Relaxed surfaces of K2LiTe (R3m)

Miller indices refer to the conventional cell with roughly a = 4.8 Å, c = 24.3 Å. A slab's termination, or an adsorbate's site, needn't be the most stable one. Unless it was free, the lattice is the bulk crystal's, which may come from another functional.

A (0001) slab (4 K, 2 Li and 2 Te atoms), relaxed in r2SCAN+rVV10 with the first 2 atoms held:
8
Lattice="4.6911 0 0 -2.3455 4.0626 0 0 0 29.5154" pbc="T T F"
K 0 0 12.711
K 0 2.708 16.804
K 0 0 7.757
Li 2.346 1.354 10.239
Te 0 2.708 10.179
Li 0 0 19.278
Te 2.346 1.354 19.346
K 0 2.708 21.76

A (1 0 -1 10) slab (14 K, 7 Li and 7 Te atoms), relaxed in r2SCAN+rVV10 with the first 16 atoms held:
28
Lattice="4.6911 0 0 0 16.2733 0 0 0 33.1807" pbc="T T F"
K 0 13.148 12.286
Te 0 9.53 12.831
Li 2.346 10.655 13.585
K 2.346 7.033 14.136
K 2.346 0.256 14.539
Te 2.346 12.91 15.084
Li 0 14.035 15.838
K 0 10.414 16.389
K 0 3.636 16.791
Te 0 0.018 17.337
Li 2.346 1.143 18.091
K 2.346 13.794 18.642
K 2.346 7.017 19.044
Te 2.346 3.399 19.59
Li 0 4.523 20.344
K 0 0.902 20.895
K 0 6.118 8.016
K 2.346 9.606 10.052
Te 2.346 6.033 10.603
Li 0 7.179 11.415
K 0 3.544 11.825
K 0 10.487 21.252
Te 0 6.798 21.854
Li 2.346 7.973 22.564
K 2.346 4.326 23.166
Te 2.346 10.158 24.188
Li 0 11.305 24.659
K 0 7.735 25.324

A (0 1 -1 11) slab (14 K, 7 Li and 7 Te atoms), relaxed in r2SCAN+rVV10 with the first 16 atoms held:
28
Lattice="4.6911 0 0 2.3455 17.4164 0 0 0 32.4077" pbc="T T F"
K 4.691 5.967 11.998
Te 4.691 0.06 12.7
Li 4.691 16.316 13.398
K 2.346 2.493 14.103
K 4.691 10.405 14.095
Te 4.691 14.001 14.805
Li 2.346 12.841 15.503
K 2.346 6.93 16.2
K 2.346 16.434 16.208
Te 2.346 10.527 16.91
Li 4.691 9.366 17.608
K 4.691 3.455 18.305
K 4.691 12.96 18.313
Te 4.691 7.052 19.015
Li 2.346 5.892 19.713
K 4.691 17.397 20.41
K 4.691 3.669 8.007
K 2.346 0.048 9.905
Te 2.346 3.602 10.599
Li 4.691 2.425 11.351
K 2.346 13.886 11.997
K 2.346 9.497 20.414
Te 2.346 3.59 21.156
Li 4.691 2.405 21.828
K 4.691 6.017 22.547
Te 4.691 0.155 23.361
Li 4.691 16.414 23.791
K 2.346 2.537 24.594

A (1 0 -1 10) slab (14 K, 7 Li and 7 Te atoms), relaxed in r2SCAN+rVV10 with the first 12 atoms held:
28
Lattice="4.6911 0 0 0 16.2733 0 0 0 30.9279" pbc="T T F"
K 0 13.148 12.286
Te 0 9.53 12.831
Li 2.346 10.655 13.585
K 2.346 7.033 14.136
K 2.346 0.256 14.539
Te 2.346 12.91 15.084
Li 0 14.035 15.838
K 0 10.414 16.389
K 0 3.636 16.791
Te 0 0.018 17.337
Li 2.346 1.143 18.091
K 2.346 13.794 18.642
K 0 5.876 7.918
Te 0 2.546 8.662
K 2.346 0.097 9.083
Li 2.346 3.634 9.237
K 2.346 9.783 10.056
Te 2.346 6.184 10.501
Li 0 7.27 11.313
K 0 3.621 11.958
K 2.346 7.076 19.05
Te 2.346 3.392 19.623
Li 0 4.546 20.359
K 0 0.89 20.908
K 0 10.596 21.11
Te 0 6.729 22.012
Li 2.346 7.824 22.562
K 2.346 4.251 23.118

A (0 1 -1 11) slab (14 K, 7 Li and 7 Te atoms), relaxed in r2SCAN+rVV10 with the first 12 atoms held:
28
Lattice="4.6911 0 0 2.3455 17.4164 0 0 0 30.3027" pbc="T T F"
K 4.691 5.967 11.998
Te 4.691 0.06 12.7
Li 4.691 16.316 13.398
K 2.346 2.493 14.103
K 4.691 10.405 14.095
Te 4.691 14.001 14.805
Li 2.346 12.841 15.503
K 2.346 6.93 16.2
K 2.346 16.434 16.208
Te 2.346 10.527 16.91
Li 4.691 9.366 17.608
K 4.691 3.455 18.305
K 4.691 3.874 7.915
Te 4.691 7.189 8.768
Li 2.346 6.084 9.3
K 2.346 9.61 9.33
K 4.691 17.378 9.899
Te 2.346 3.506 10.512
Li 4.691 2.379 11.271
K 2.346 13.834 11.993
K 4.691 12.978 18.295
Te 4.691 7.061 19.05
Li 2.346 5.882 19.743
K 4.691 17.261 20.129
K 2.346 9.48 20.439
Te 2.346 3.628 21.29
Li 4.691 2.508 21.775
K 4.691 6.052 22.513
